Relaxed point defects in W3MoSe8 (P-6m2)

Each is one defect in a periodic cell, named by the atoms that it adds and removes. Nearby atoms may have rearranged, and its site needn't be the most stable one. Unless it was free, the lattice is the bulk crystal's, which may come from another functional.

One Se vacancy (Mo19Se151W57, charge -2), relaxed in r2SCAN+rVV10:
227
Lattice="11.5542 8.5768 0 -1.6506 14.2946 0 4.9518 -2.8589 26.2696" pbc="T T T"
W 1.649 2.859 0.002
W -0.002 5.718 0.002
W 3.3 5.718 0.002
W 6.601 5.718 0.002
W 1.649 8.576 0.002
W 4.95 8.576 0.002
W 8.252 8.576 0.002
W 11.551 8.576 0.002
W -0.002 11.435 0.002
W 3.3 11.436 0.002
W 6.601 11.435 0.002
W 9.902 11.436 0.002
W 1.649 14.294 0.001
W 4.951 14.295 0.001
W 8.252 14.295 0.002
W 3.3 17.154 0.001
W 6.601 17.153 0.002
W 9.901 17.153 0.002
W 8.251 20.012 0.002
Se 1.649 4.764 1.666
Se 4.95 4.764 1.667
Se -0.002 7.623 1.667
Se 3.299 7.623 1.667
Se 6.601 7.623 1.667
Se 9.901 7.623 1.667
Se 1.649 10.482 1.666
Se 4.95 10.482 1.666
Se 8.251 10.482 1.666
Se 11.553 10.482 1.667
Se -0.002 13.341 1.666
Se 3.3 13.341 1.666
Se 6.601 13.342 1.666
Se 9.902 13.342 1.666
Se 1.649 16.2 1.666
Se 4.95 16.2 1.667
Se 8.251 16.2 1.667
Se 6.601 19.059 1.667
Se 9.901 19.059 1.667
Se 1.654 2.864 4.912
Se 4.954 2.862 4.918
Se 3.304 5.722 4.916
Se 6.606 5.721 4.918
Se 1.653 8.581 4.917
Se 4.955 8.581 4.919
Se 8.256 8.579 4.916
Se 11.557 8.579 4.912
Se 0.002 11.44 4.917
Se 3.305 11.439 4.918
Se 6.606 11.439 4.917
Se 9.904 11.441 4.911
Se 1.653 14.298 4.917
Se 4.955 14.298 4.918
Se 8.255 14.298 4.916
Se 11.557 14.3 4.913
Se 6.604 17.158 4.918
Se 9.905 17.158 4.916
Se 8.255 20.017 4.917
W 3.301 1.909 6.579
W 1.651 4.768 6.578
W 4.954 4.768 6.58
W 8.256 4.769 6.581
W 3.303 7.627 6.581
W 6.606 7.627 6.582
W 9.908 7.629 6.58
W 1.653 10.487 6.58
W 4.956 10.487 6.581
W 8.258 10.486 6.578
W 11.555 10.486 6.571
W 0.001 13.347 6.58
W 3.303 13.345 6.581
W 6.606 13.344 6.58
W 9.908 13.345 6.577
W 4.954 16.203 6.581
W 8.255 16.204 6.58
W 11.555 16.203 6.579
W 9.906 19.063 6.58
Se 1.647 2.861 8.242
Se 4.951 2.862 8.245
Se 3.301 5.72 8.245
Se 6.605 5.721 8.246
Se 9.907 5.724 8.247
Se 1.652 8.581 8.244
Se 4.955 8.581 8.246
Se 8.259 8.582 8.247
Se 11.557 8.587 8.244
Se 3.304 11.44 8.246
Se 6.609 11.439 8.246
Se 9.911 11.438 8.243
Se 1.651 14.3 8.246
Se 4.955 14.298 8.246
Se 8.258 14.297 8.244
Se 11.556 14.298 8.243
Se 6.606 17.157 8.246
Se 9.906 17.158 8.246
Se 11.556 20.018 8.246
Se 4.93 4.765 11.444
Se 8.255 4.787 11.446
Se 3.292 7.619 11.446
Se 4.978 10.486 11.447
Se 6.618 13.336 11.446
Se 4.922 16.204 11.439
Se 8.256 16.199 11.448
Se 3.162 1.921 11.496
Se 1.574 4.718 11.453
Se 6.631 7.644 11.46
Se 9.969 7.705 11.488
Se 13.144 7.703 11.49
Se 1.647 10.509 11.454
Se 8.394 10.51 11.503
Se 9.968 13.3 11.45
Se 3.278 13.361 11.461
Se 11.553 16.2 11.463
Se 9.903 19.082 11.46
Mo 3.271 0.002 13.135
Mo 4.919 2.865 13.105
Mo 8.239 2.863 13.096
Mo 3.276 5.709 13.104
Mo 6.593 5.724 13.103
Mo 9.904 5.735 13.12
Mo 1.652 8.59 13.108
Mo 4.954 8.578 13.104
Mo 8.291 8.581 13.133
Mo 3.314 11.445 13.107
Mo 6.631 11.441 13.111
Mo 4.953 14.301 13.1
Mo 8.27 14.29 13.106
Mo 11.547 14.298 13.14
Mo 9.9 17.164 13.11
Mo 11.551 20.032 13.124
Mo 11.559 8.595 13.243
Mo 10.047 11.484 13.181
Mo 13.054 11.454 13.169
Se 3.253 1.932 14.774
Se 6.583 1.912 14.758
Se 4.935 4.765 14.757
Se 8.242 4.764 14.76
Se 3.299 7.622 14.761
Se 6.605 7.629 14.766
Se 9.896 7.609 14.822
Se 13.213 7.613 14.827
Se 1.66 10.493 14.768
Se 4.97 10.485 14.762
Se 8.297 10.511 14.776
Se 6.611 13.345 14.758
Se 13.202 13.338 14.802
Se 3.306 13.352 14.768
Se 9.896 13.352 14.813
Se 8.24 16.206 14.759
Se 11.553 16.223 14.776
Se 9.898 19.066 14.776
Se 11.549 10.468 14.892
Se 3.304 0.003 18.03
Se 4.953 2.86 18.027
Se 8.255 2.86 18.027
Se 3.302 5.719 18.029
Se 6.603 5.719 18.029
Se 9.906 5.719 18.029
Se 13.207 5.718 18.029
Se 4.953 8.578 18.029
Se 8.255 8.579 18.031
Se 11.556 8.577 18.031
Se 3.303 11.437 18.029
Se 6.606 11.437 18.029
Se 9.905 11.438 18.03
Se 13.207 11.437 18.03
Se 4.955 14.296 18.028
Se 8.256 14.296 18.028
Se 11.556 14.297 18.029
Se 9.905 17.156 18.028
Se 13.206 17.154 18.03
W 4.954 -0.952 19.695
W 3.304 1.908 19.696
W 6.604 1.907 19.693
W 4.953 4.764 19.694
W 8.254 4.764 19.694
W 11.556 4.765 19.695
W 3.302 7.624 19.694
W 6.604 7.624 19.695
W 9.906 7.625 19.695
W 13.207 7.625 19.695
W 4.953 10.483 19.694
W 8.255 10.484 19.696
W 11.555 10.484 19.695
W 6.605 13.343 19.695
W 9.907 13.344 19.696
W 13.205 13.343 19.695
W 8.255 16.201 19.694
W 11.554 16.2 19.696
W 13.207 19.06 19.695
Se 6.605 0.002 21.357
Se 4.954 2.86 21.359
Se 8.255 2.86 21.358
Se 3.303 5.719 21.358
Se 6.604 5.718 21.358
Se 9.905 5.719 21.358
Se 13.207 5.719 21.359
Se 4.953 8.578 21.358
Se 8.255 8.578 21.359
Se 11.556 8.578 21.36
Se 14.857 8.579 21.359
Se 3.303 11.437 21.358
Se 6.604 11.437 21.358
Se 9.906 11.438 21.36
Se 13.206 11.437 21.36
Se 8.255 14.296 21.359
Se 11.556 14.296 21.361
Se 9.905 17.155 21.359
Se 13.206 17.154 21.359
Se 4.95 -0.954 24.607
Se 6.601 1.906 24.606
Se 9.902 1.906 24.606
Se 4.95 4.764 24.607
Se 8.251 4.764 24.607
Se 11.552 4.764 24.606
Se 6.601 7.623 24.607
Se 9.902 7.623 24.606
Se 13.203 7.623 24.607
Se 4.95 10.482 24.607
Se 8.251 10.482 24.606
Se 11.553 10.482 24.606
Se 14.854 10.482 24.606
Se 6.601 13.341 24.607
Se 9.902 13.341 24.606
Se 13.203 13.341 24.606
Se 11.552 16.2 24.606
Se 14.853 16.2 24.607
Se 13.203 19.058 24.606

One Se vacancy (Mo19Se151W57, charge -1, atomic moments summing to 0.9 μB), relaxed in r2SCAN+rVV10:
227
Lattice="11.5542 8.5768 0 -1.6506 14.2946 0 4.9518 -2.8589 26.2696" pbc="T T T"
W 1.649 2.858 0
W -0.002 5.717 0
W 3.3 5.718 0
W 6.601 5.718 0
W 1.649 8.576 0
W 4.95 8.576 0
W 8.251 8.576 0
W 11.552 8.576 0
W -0.002 11.435 0
W 3.299 11.435 0
W 6.601 11.435 0
W 9.902 11.435 0
W 1.649 14.294 0
W 4.95 14.294 0
W 8.251 14.294 0
W 3.299 17.153 0
W 6.601 17.153 0
W 9.902 17.153 0
W 8.251 20.012 0
Se 1.648 4.764 1.663
Se 4.95 4.764 1.664
Se -0.002 7.622 1.664
Se 3.299 7.623 1.664
Se 6.6 7.623 1.664
Se 9.901 7.623 1.664
Se 1.648 10.482 1.664
Se 4.95 10.482 1.664
Se 8.251 10.481 1.663
Se 11.552 10.482 1.664
Se -0.002 13.341 1.663
Se 3.299 13.341 1.664
Se 6.6 13.341 1.663
Se 9.901 13.341 1.663
Se 1.648 16.199 1.663
Se 4.949 16.199 1.664
Se 8.25 16.199 1.664
Se 6.6 19.058 1.664
Se 9.901 19.058 1.664
Se 1.655 2.862 4.906
Se 4.955 2.86 4.911
Se 3.305 5.72 4.911
Se 6.606 5.72 4.912
Se 1.653 8.578 4.912
Se 4.955 8.578 4.912
Se 8.256 8.578 4.911
Se 11.557 8.576 4.906
Se 0.002 11.436 4.911
Se 3.304 11.436 4.912
Se 6.605 11.437 4.912
Se 9.905 11.438 4.907
Se 1.653 14.295 4.91
Se 4.955 14.296 4.912
Se 8.255 14.295 4.911
Se 11.557 14.297 4.91
Se 6.605 17.155 4.912
Se 9.906 17.155 4.912
Se 8.256 20.014 4.912
W 3.302 1.906 6.572
W 1.652 4.764 6.572
W 4.954 4.765 6.574
W 8.255 4.766 6.575
W 3.303 7.624 6.575
W 6.606 7.625 6.576
W 9.907 7.626 6.574
W 1.652 10.484 6.575
W 4.955 10.483 6.575
W 8.257 10.483 6.573
W 11.557 10.483 6.564
W 0.001 13.343 6.573
W 3.303 13.342 6.574
W 6.605 13.341 6.575
W 9.907 13.341 6.573
W 4.953 16.201 6.575
W 8.255 16.2 6.575
W 11.556 16.201 6.574
W 9.906 19.06 6.575
Se 1.648 2.858 8.235
Se 4.952 2.859 8.238
Se 3.302 5.717 8.238
Se 6.605 5.719 8.239
Se 9.907 5.722 8.239
Se 1.653 8.578 8.239
Se 4.955 8.578 8.239
Se 8.259 8.58 8.24
Se 11.558 8.584 8.236
Se 3.304 11.437 8.239
Se 6.608 11.436 8.239
Se 9.913 11.434 8.236
Se 1.652 14.297 8.238
Se 4.954 14.295 8.239
Se 8.257 14.294 8.238
Se 11.557 14.294 8.237
Se 6.605 17.154 8.239
Se 9.906 17.155 8.239
Se 11.556 20.016 8.238
Se 4.93 4.753 11.436
Se 8.256 4.776 11.437
Se 3.284 7.6 11.44
Se 6.619 7.63 11.448
Se 1.639 10.488 11.444
Se 4.964 10.475 11.443
Se 6.606 13.328 11.446
Se 4.924 16.195 11.435
Se 8.252 16.185 11.441
Se 9.901 19.069 11.446
Se 3.187 1.893 11.469
Se 1.58 4.67 11.468
Se 9.968 7.703 11.486
Se 13.166 7.69 11.463
Se 8.355 10.498 11.489
Se 3.278 13.346 11.455
Se 9.944 13.273 11.461
Se 11.547 16.174 11.455
Mo 3.275 0.002 13.127
Mo 4.92 2.852 13.097
Mo 3.277 5.69 13.098
Mo 6.593 5.713 13.094
Mo 9.906 5.73 13.107
Mo 1.643 8.571 13.099
Mo 4.946 8.564 13.096
Mo 8.269 8.584 13.12
Mo 3.301 11.429 13.099
Mo 6.613 11.43 13.11
Mo 4.946 14.292 13.098
Mo 8.259 14.282 13.106
Mo 11.541 14.268 13.129
Mo 9.898 17.15 13.1
Mo 6.589 17.151 13.09
Mo 11.549 20.025 13.11
Mo 11.598 8.612 13.205
Mo 13.098 11.375 13.164
Mo 9.962 11.459 13.203
Se 4.937 4.755 14.75
Se 3.269 1.916 14.78
Se 6.586 1.906 14.752
Se 8.245 4.761 14.751
Se 3.292 7.605 14.753
Se 6.599 7.616 14.757
Se 9.902 7.618 14.794
Se 13.207 7.605 14.816
Se 1.648 10.476 14.758
Se 4.951 10.47 14.757
Se 8.252 10.482 14.793
Se 3.301 13.335 14.762
Se 6.598 13.336 14.759
Se 13.197 13.305 14.782
Se 9.885 13.351 14.815
Se 8.238 16.2 14.753
Se 11.547 16.2 14.765
Se 9.896 19.059 14.759
Se 11.53 10.466 14.873
Se 3.304 0.001 18.03
Se 4.953 2.859 18.028
Se 8.255 2.86 18.027
Se 3.302 5.718 18.028
Se 6.604 5.719 18.027
Se 9.905 5.719 18.028
Se 13.207 5.718 18.029
Se 4.953 8.577 18.028
Se 8.254 8.578 18.029
Se 11.556 8.577 18.031
Se 3.303 11.436 18.028
Se 6.604 11.436 18.028
Se 9.904 11.436 18.031
Se 13.206 11.436 18.03
Se 4.954 14.295 18.028
Se 8.254 14.295 18.029
Se 11.556 14.296 18.03
Se 9.905 17.154 18.028
Se 13.206 17.154 18.028
W 4.953 -0.953 19.694
W 3.303 1.906 19.694
W 6.604 1.906 19.692
W 4.953 4.765 19.693
W 8.254 4.765 19.692
W 11.555 4.765 19.694
W 3.302 7.623 19.693
W 6.603 7.623 19.693
W 9.904 7.623 19.694
W 13.206 7.623 19.694
W 4.953 10.483 19.693
W 8.253 10.482 19.694
W 11.555 10.483 19.695
W 6.603 13.341 19.693
W 9.904 13.342 19.694
W 13.206 13.342 19.694
W 8.254 16.201 19.693
W 11.555 16.201 19.694
W 13.206 19.059 19.693
Se 6.604 0.001 21.356
Se 4.954 2.86 21.356
Se 8.254 2.86 21.356
Se 3.303 5.718 21.356
Se 6.604 5.718 21.355
Se 9.905 5.718 21.356
Se 13.207 5.718 21.357
Se 4.953 8.577 21.356
Se 8.254 8.577 21.357
Se 11.556 8.577 21.357
Se 14.858 8.577 21.357
Se 3.303 11.436 21.356
Se 6.603 11.436 21.357
Se 9.905 11.436 21.358
Se 13.207 11.436 21.358
Se 8.254 14.296 21.357
Se 11.555 14.295 21.357
Se 9.905 17.154 21.356
Se 13.207 17.154 21.356
Se 4.949 -0.954 24.605
Se 6.6 1.905 24.606
Se 9.901 1.905 24.606
Se 4.949 4.764 24.606
Se 8.251 4.764 24.606
Se 11.552 4.764 24.605
Se 6.6 7.623 24.606
Se 9.901 7.623 24.606
Se 13.203 7.623 24.605
Se 4.949 10.481 24.605
Se 8.251 10.481 24.605
Se 11.552 10.482 24.605
Se 14.853 10.482 24.605
Se 6.6 13.34 24.605
Se 9.901 13.341 24.606
Se 13.202 13.341 24.606
Se 11.552 16.199 24.606
Se 14.853 16.199 24.606
Se 13.202 19.058 24.606

One Se vacancy (Mo9Se71W27, charge -1, atomic moments summing to 0.9 μB), relaxed in HSE06:
107
Lattice="9.9036 0 0 4.9518 8.5768 0 0 0 26.2696" pbc="T T T"
W 4.947 2.855 -0.001
W 8.248 2.855 -0.001
W 11.55 2.855 -0.001
W 6.598 5.714 -0.001
W 9.899 5.714 -0.001
W 13.2 5.714 -0.001
W 8.248 8.573 -0.001
W 11.55 8.573 -0.001
W 14.851 8.573 -0.001
Se 3.301 1.906 1.64
Se 6.603 1.906 1.64
Se 9.904 1.906 1.64
Se 4.952 4.766 1.64
Se 8.253 4.766 1.64
Se 11.554 4.766 1.64
Se 6.603 7.624 1.64
Se 9.904 7.624 1.64
Se 13.205 7.624 1.64
Se 3.304 0 4.94
Se 6.604 0.001 4.94
Se 1.655 2.861 4.936
Se 4.954 2.86 4.94
Se 8.253 2.861 4.937
Se 3.304 5.719 4.94
Se 6.604 5.718 4.941
Se 9.906 5.72 4.94
Se 4.954 8.575 4.937
W 3.307 1.911 6.579
W 6.61 1.912 6.579
W 9.91 1.911 6.572
W 4.958 4.77 6.58
W 8.26 4.769 6.579
W 11.561 4.769 6.579
W 6.609 7.63 6.579
W 9.911 7.63 6.581
W 13.212 7.63 6.579
Se 3.303 0.002 8.223
Se 6.607 0.002 8.224
Se 9.906 0.006 8.221
Se 1.649 2.857 8.22
Se 4.954 2.858 8.223
Se 8.26 2.857 8.221
Se 3.302 5.719 8.223
Se 6.605 5.719 8.222
Se 9.907 5.718 8.223
Se 3.225 1.895 11.481
Se 6.674 1.92 11.493
Se 8.295 4.726 11.465
Se 11.503 4.706 11.478
Se 4.952 4.761 11.459
Se 9.905 7.623 11.485
Se 6.586 7.674 11.469
Se 13.252 7.672 11.491
Mo 11.461 2.811 13.134
Mo 4.942 2.856 13.094
Mo 3.295 5.701 13.094
Mo 6.606 5.714 13.095
Mo 9.895 5.7 13.113
Mo 8.234 8.574 13.111
Mo 11.561 8.576 13.1
Mo 0.042 0.001 13.178
Mo 8.296 2.894 13.172
Se 3.274 1.923 14.731
Se 6.601 1.911 14.74
Se 11.557 4.732 14.734
Se 4.948 4.758 14.714
Se 9.908 7.626 14.734
Se 13.201 7.608 14.746
Se 9.885 1.89 14.795
Se 8.239 4.776 14.767
Se 6.611 7.6 14.768
Se 0.001 -0.001 18.042
Se 3.303 0 18.043
Se 6.603 0 18.042
Se 1.652 2.859 18.042
Se 4.953 2.859 18.042
Se 8.254 2.859 18.042
Se 3.302 5.718 18.042
Se 6.603 5.717 18.044
Se 9.905 5.718 18.043
W 3.307 1.911 19.686
W 6.608 1.911 19.686
W 9.909 1.91 19.685
W 4.957 4.769 19.687
W 8.259 4.769 19.686
W 11.56 4.769 19.686
W 6.608 7.628 19.686
W 9.91 7.628 19.687
W 13.211 7.628 19.686
Se 0.001 0 21.325
Se 3.302 0 21.326
Se 6.604 0 21.326
Se 1.651 2.859 21.326
Se 4.953 2.859 21.326
Se 8.254 2.859 21.325
Se 3.302 5.718 21.326
Se 6.603 5.718 21.326
Se 9.905 5.718 21.326
Se 3.301 1.907 24.628
Se 6.603 1.907 24.628
Se 9.904 1.907 24.628
Se 4.952 4.766 24.628
Se 8.253 4.765 24.628
Se 11.554 4.765 24.628
Se 6.602 7.624 24.628
Se 9.904 7.624 24.628
Se 13.205 7.624 24.628

Ta in place of one W atom (Mo19Se152TaW56, charge +1), relaxed in r2SCAN+rVV10:
228
Lattice="11.5542 8.5767 0 -1.6506 14.2946 0 4.9518 -2.8589 26.271" pbc="T T T"
W 1.65 2.859 0.004
W 0 5.718 0.003
W 3.3 5.718 0.004
W 6.602 5.718 0.004
W 1.65 8.577 0.003
W 4.951 8.577 0.004
W 8.252 8.577 0.004
W 11.554 8.577 0.004
W -0.001 11.436 0.003
W 3.301 11.436 0.003
W 6.603 11.436 0.004
W 9.903 11.436 0.004
W 1.65 14.295 0.004
W 4.951 14.295 0.003
W 8.253 14.295 0.003
W 3.3 17.153 0.004
W 6.602 17.154 0.003
W 9.903 17.154 0.003
W 8.252 20.013 0.004
Se 1.648 4.763 1.666
Se 4.949 4.763 1.665
Se -0.002 7.622 1.665
Se 3.299 7.623 1.665
Se 6.601 7.623 1.666
Se 9.902 7.623 1.666
Se 1.649 10.482 1.665
Se 4.95 10.482 1.665
Se 8.252 10.482 1.666
Se 11.552 10.482 1.667
Se -0.002 13.341 1.666
Se 3.299 13.341 1.665
Se 6.601 13.341 1.665
Se 9.902 13.34 1.665
Se 1.648 16.199 1.666
Se 4.95 16.199 1.665
Se 8.251 16.199 1.665
Se 6.601 19.058 1.665
Se 9.902 19.058 1.665
Se 1.688 2.879 4.9
Se 4.968 2.863 4.914
Se 3.318 5.727 4.914
Se 6.612 5.722 4.913
Se 11.558 8.538 4.9
Se 1.655 8.569 4.912
Se 4.959 8.581 4.913
Se 8.262 8.58 4.918
Se 0.005 11.417 4.912
Se 3.296 11.436 4.912
Se 6.589 11.442 4.913
Se 9.874 11.455 4.9
Se 1.649 14.294 4.918
Se 4.947 14.297 4.912
Se 8.244 14.303 4.912
Se 11.558 14.29 4.917
Se 9.908 17.144 4.911
Se 6.606 17.152 4.909
Se 8.256 19.996 4.913
W 3.324 1.909 6.574
W 1.67 4.78 6.574
W 4.964 4.768 6.574
W 8.254 4.756 6.574
W 3.31 7.629 6.574
W 6.612 7.628 6.574
W 9.903 7.598 6.574
W 1.654 10.47 6.574
W 4.942 10.484 6.574
W 8.232 10.492 6.574
Ta 11.559 10.483 6.574
W 0.004 13.315 6.574
W 3.297 13.342 6.574
W 6.595 13.346 6.574
W 9.887 13.355 6.574
W 4.96 16.2 6.574
W 8.251 16.203 6.574
W 11.558 16.192 6.574
W 9.906 19.045 6.574
Se 1.688 2.879 8.249
Se 4.968 2.863 8.235
Se 3.318 5.727 8.234
Se 6.612 5.722 8.235
Se 9.906 5.701 8.236
Se 11.558 8.538 8.248
Se 1.655 8.569 8.237
Se 4.96 8.581 8.236
Se 8.262 8.58 8.23
Se 3.296 11.436 8.236
Se 6.589 11.442 8.235
Se 9.874 11.455 8.248
Se 1.649 14.294 8.231
Se 4.947 14.296 8.236
Se 8.244 14.303 8.237
Se 11.558 14.29 8.231
Se 9.908 17.144 8.238
Se 6.606 17.152 8.239
Se 11.559 19.994 8.237
Se 3.3 1.905 11.472
Se 1.649 4.764 11.472
Se 4.95 4.764 11.473
Se 8.252 4.764 11.473
Se 3.299 7.623 11.473
Se 6.601 7.623 11.472
Se 9.903 7.623 11.472
Se 13.204 7.623 11.472
Se 1.649 10.482 11.473
Se 4.951 10.482 11.473
Se 8.252 10.482 11.472
Se 11.553 10.482 11.471
Se 3.3 13.341 11.473
Se 6.602 13.341 11.473
Se 9.902 13.341 11.472
Se 4.951 16.199 11.473
Se 8.252 16.2 11.473
Se 11.553 16.2 11.473
Se 9.903 19.059 11.473
Mo 3.301 0.001 13.132
Mo 4.951 2.859 13.132
Mo 8.252 2.859 13.133
Mo 3.3 5.718 13.132
Mo 6.602 5.718 13.132
Mo 9.904 5.719 13.132
Mo 1.65 8.577 13.133
Mo 4.951 8.577 13.132
Mo 8.253 8.577 13.132
Mo 11.554 8.577 13.132
Mo 3.301 11.436 13.133
Mo 6.602 11.436 13.132
Mo 9.903 11.436 13.132
Mo 13.204 11.436 13.132
Mo 4.951 14.295 13.133
Mo 8.253 14.295 13.133
Mo 11.554 14.295 13.133
Mo 9.903 17.154 13.133
Mo 11.554 20.013 13.133
Se 3.299 1.905 14.795
Se 6.601 1.905 14.795
Se 4.95 4.764 14.795
Se 8.252 4.764 14.795
Se 3.3 7.623 14.795
Se 6.601 7.623 14.794
Se 9.902 7.623 14.795
Se 13.203 7.623 14.795
Se 1.649 10.482 14.795
Se 4.951 10.482 14.795
Se 8.252 10.482 14.794
Se 11.553 10.482 14.794
Se 3.3 13.341 14.795
Se 6.601 13.34 14.795
Se 9.902 13.34 14.795
Se 13.203 13.341 14.795
Se 8.251 16.2 14.795
Se 11.552 16.2 14.795
Se 9.902 19.059 14.795
Se 3.303 0.001 18.035
Se 4.954 2.86 18.035
Se 8.255 2.86 18.035
Se 3.303 5.719 18.036
Se 6.604 5.719 18.035
Se 9.906 5.719 18.036
Se 13.207 5.719 18.036
Se 4.954 8.578 18.036
Se 8.255 8.578 18.036
Se 11.556 8.578 18.036
Se 3.303 11.437 18.036
Se 6.604 11.437 18.036
Se 9.905 11.437 18.036
Se 13.207 11.437 18.036
Se 4.954 14.296 18.036
Se 8.255 14.296 18.035
Se 11.556 14.295 18.036
Se 9.905 17.155 18.035
Se 13.207 17.155 18.036
W 4.952 -0.953 19.7
W 3.302 1.905 19.7
W 6.603 1.906 19.7
W 4.952 4.764 19.699
W 8.254 4.764 19.7
W 11.555 4.764 19.7
W 3.302 7.623 19.7
W 6.603 7.623 19.7
W 9.904 7.623 19.7
W 13.205 7.623 19.7
W 4.952 10.482 19.7
W 8.253 10.482 19.7
W 11.554 10.482 19.7
W 6.603 13.341 19.7
W 9.904 13.341 19.7
W 13.205 13.341 19.7
W 8.253 16.2 19.7
W 11.554 16.2 19.7
W 13.205 19.059 19.7
Se 6.604 0.001 21.363
Se 4.954 2.86 21.363
Se 8.255 2.86 21.363
Se 3.303 5.719 21.363
Se 6.604 5.719 21.363
Se 9.906 5.719 21.363
Se 13.207 5.719 21.363
Se 4.954 8.578 21.363
Se 8.255 8.578 21.363
Se 11.556 8.578 21.363
Se 14.857 8.578 21.363
Se 3.303 11.437 21.363
Se 6.604 11.437 21.363
Se 9.905 11.437 21.363
Se 13.207 11.437 21.363
Se 8.255 14.296 21.363
Se 11.556 14.295 21.363
Se 9.906 17.155 21.363
Se 13.206 17.154 21.363
Se 4.95 -0.954 24.611
Se 6.6 1.904 24.61
Se 9.901 1.904 24.61
Se 4.95 4.763 24.61
Se 8.251 4.763 24.61
Se 11.552 4.764 24.611
Se 6.6 7.623 24.61
Se 9.902 7.623 24.61
Se 13.203 7.622 24.61
Se 4.95 10.482 24.61
Se 8.251 10.481 24.61
Se 11.552 10.481 24.61
Se 14.854 10.481 24.61
Se 6.6 13.34 24.61
Se 9.901 13.34 24.61
Se 13.203 13.34 24.61
Se 11.552 16.199 24.61
Se 14.853 16.199 24.61
Se 13.203 19.058 24.61
